Relaxed crystal structures

Ba2N (R-3m), relaxed in rev-vdW-DF2:
{"group": "R-3m", "cell": {"a": 3.969, "c": 22.42}, "sites": [["Ba", "6c", 0, 0, 0.2668], ["N", "3a", 0, 0, 0]]}

Ca2N (R-3m), relaxed in rev-vdW-DF2:
{"group": "R-3m", "cell": {"a": 3.573, "c": 18.982}, "sites": [["Ca", "6c", 0, 0, 0.2675], ["N", "3a", 0, 0, 0]]}

LiBa4N3 (R3m), relaxed in rev-vdW-DF2:
{"group": "R3m", "cell": {"a": 3.917, "c": 43.656}, "sites": [["N", "3a", 0, 0, 0], ["Li", "3a", 0, 0, 0.3333], ["Ba", "3a", 0, 0, 0.712], ["Ba", "3a", 0, 0, 0.6213], ["N", "3a", 0, 0, 0.42], ["N", "3a", 0, 0, 0.2467], ["Ba", "3a", 0, 0, 0.1165], ["Ba", "3a", 0, 0, 0.8835]]}

Ba3N2 (R-3m), relaxed in rev-vdW-DF2:
{"group": "R-3m", "cell": {"a": 3.956, "c": 31.747}, "sites": [["Ba", "3a", 0, 0, 0], ["N", "6c", 0, 0, 0.3915], ["Ba", "6c", 0, 0, 0.2355]]}

Li2Ba2LaN3 (P3m1), relaxed in rev-vdW-DF2:
{"group": "P3m1", "cell": {"a": 3.795, "c": 12.854}, "sites": [["Ba", "1a", 0, 0, 0], ["N", "1b", "1/3", "2/3", 0.1042], ["La", "1c", "2/3", "1/3", 0.2409], ["N", "1a", 0, 0, 0.3306], ["Li", "1b", "1/3", "2/3", 0.4066], ["Li", "1a", 0, 0, 0.4869], ["N", "1b", "1/3", "2/3", 0.5607], ["Ba", "1c", "2/3", "1/3", 0.6598]]}

Li2Ba2YN3 (P3m1), relaxed in rev-vdW-DF2:
{"group": "P3m1", "cell": {"a": 3.656, "c": 12.499}, "sites": [["Ba", "1a", 0, 0, 0], ["N", "1b", "1/3", "2/3", 0.1109], ["Y", "1c", "2/3", "1/3", 0.2379], ["N", "1a", 0, 0, 0.3237], ["Li", "1b", "1/3", "2/3", 0.398], ["Li", "1a", 0, 0, 0.4862], ["N", "1b", "1/3", "2/3", 0.5606], ["Ba", "1c", "2/3", "1/3", 0.6672]]}

LiBaN (R-3m), relaxed in rev-vdW-DF2:
{"group": "R-3m", "cell": {"a": 3.84, "c": 29.165}, "sites": [["Ba", "6c", 0, 0, 0.0933], ["N", "6c", 0, 0, 0.3839], ["Li", "6c", 0, 0, 0.3157]]}

Li2Ba2AcN3 (P3m1), relaxed in rev-vdW-DF2:
{"group": "P3m1", "cell": {"a": 3.874, "c": 12.973}, "sites": [["Ba", "1a", 0, 0, 0], ["N", "1b", "1/3", "2/3", 0.101], ["Ac", "1c", "2/3", "1/3", 0.2448], ["N", "1a", 0, 0, 0.3392], ["Li", "1b", "1/3", "2/3", 0.4166], ["Li", "1a", 0, 0, 0.493], ["N", "1b", "1/3", "2/3", 0.5681], ["Ba", "1c", "2/3", "1/3", 0.6631]]}

LiBa2Ca2N3 (P3m1), relaxed in rev-vdW-DF2:
{"group": "P3m1", "cell": {"a": 3.804, "c": 13.405}, "sites": [["Ba", "1a", 0, 0, 0], ["N", "1b", "1/3", "2/3", 0.0986], ["Ca", "1c", "2/3", "1/3", 0.2101], ["N", "1a", 0, 0, 0.3286], ["Ca", "1b", "1/3", "2/3", 0.3851], ["Li", "1a", 0, 0, 0.5067], ["N", "1b", "1/3", "2/3", 0.5678], ["Ba", "1c", "2/3", "1/3", 0.6665]]}

Ba4TlN2 (R-3m), relaxed in rev-vdW-DF2:
{"group": "R-3m", "cell": {"a": 3.95, "c": 50.392}, "sites": [["Tl", "3a", 0, 0, 0], ["Ba", "6c", 0, 0, 0.3944], ["N", "6c", 0, 0, 0.7593], ["Ba", "6c", 0, 0, 0.1211]]}

Li2Sr2LaN3 (P3m1), relaxed in rev-vdW-DF2:
{"group": "P3m1", "cell": {"a": 3.776, "c": 12.453}, "sites": [["Sr", "1a", 0, 0, 0], ["N", "1b", "1/3", "2/3", 0.0948], ["La", "1c", "2/3", "1/3", 0.2352], ["N", "1a", 0, 0, 0.3287], ["Li", "1b", "1/3", "2/3", 0.408], ["Li", "1a", 0, 0, 0.4908], ["N", "1b", "1/3", "2/3", 0.5665], ["Sr", "1c", "2/3", "1/3", 0.6555]]}

Li2Ra2AcN3 (P3m1), relaxed in rev-vdW-DF2:
{"group": "P3m1", "cell": {"a": 3.922, "c": 13.012}, "sites": [["Ra", "1a", 0, 0, 0], ["N", "1b", "1/3", "2/3", 0.1075], ["Ac", "1c", "2/3", "1/3", 0.2497], ["N", "1a", 0, 0, 0.3418], ["Li", "1b", "1/3", "2/3", 0.4197], ["Li", "1a", 0, 0, 0.4944], ["N", "1b", "1/3", "2/3", 0.5705], ["Ra", "1c", "2/3", "1/3", 0.6721]]}

Li2Ba2LaN3 (P3m1), relaxed in r2SCAN:
{"group": "P3m1", "cell": {"a": 3.811, "c": 13.189}, "sites": [["Ba", "1a", 0, 0, 0], ["N", "1b", "1/3", "2/3", 0.1], ["La", "1c", "2/3", "1/3", 0.2353], ["N", "1a", 0, 0, 0.3222], ["Li", "1b", "1/3", "2/3", 0.3973], ["Li", "1a", 0, 0, 0.4746], ["N", "1b", "1/3", "2/3", 0.5472], ["Ba", "1c", "2/3", "1/3", 0.6424]]}
